Relaxed crystal structures

Te8S (C2), relaxed in r2SCAN+rVV10:
{"group": "C2", "cell": {"a": 7.637, "b": 4.489, "c": 17.315, "beta": 90.32}, "sites": [["S", "2a", 0, 0.203, 0], ["Te", "4c", 0.1324, 0.8729, 0.0989], ["Te", "4c", 0.8672, 0.8817, 0.2123], ["Te", "4c", 0.0009, 0.2784, 0.3277], ["Te", "4c", 0.1337, 0.8845, 0.4428]]}

Te4S (P3221), relaxed in r2SCAN+rVV10:
{"group": "P3_221", "cell": {"a": 4.438, "c": 28.134}, "sites": [["S", "3a", 0.1801, 0, "2/3"], ["Te", "6c", 0.9838, 0.2673, 0.7275], ["Te", "6c", 0.733, 0.7434, 0.7977]]}

Te4S (C2), relaxed in r2SCAN+rVV10:
{"group": "C2", "cell": {"a": 13.59, "b": 4.458, "c": 16.514, "beta": 104.49}, "sites": [["S", "2a", 0, 0.18, 0], ["Te", "4c", 0.0981, 0.8707, 0.1145], ["Te", "4c", 0.2915, 0.8879, 0.0791], ["Te", "4c", 0.3961, 0.3055, 0.2004], ["Te", "4c", 0.5174, 0.9106, 0.3197], ["S", "4c", 0.6856, 0.9355, 0.2851], ["Te", "4c", 0.7954, 0.285, 0.3854], ["Te", "4c", 0.901, 0.8862, 0.5127]]}

Te4S (C2), relaxed in r2SCAN+rVV10:
{"group": "C2", "cell": {"a": 7.539, "b": 4.508, "c": 28.148, "beta": 90.79}, "sites": [["S", "2a", 0, 0.203, 0], ["Te", "4c", 0.1328, 0.8715, 0.0612], ["Te", "4c", 0.8656, 0.8785, 0.1309], ["Te", "4c", 0.0004, 0.2725, 0.2022], ["Te", "4c", 0.1353, 0.8785, 0.2736], ["Te", "4c", 0.868, 0.8712, 0.3433], ["S", "4c", 0.0002, 0.202, 0.4045], ["Te", "4c", 0.1331, 0.8662, 0.4655]]}
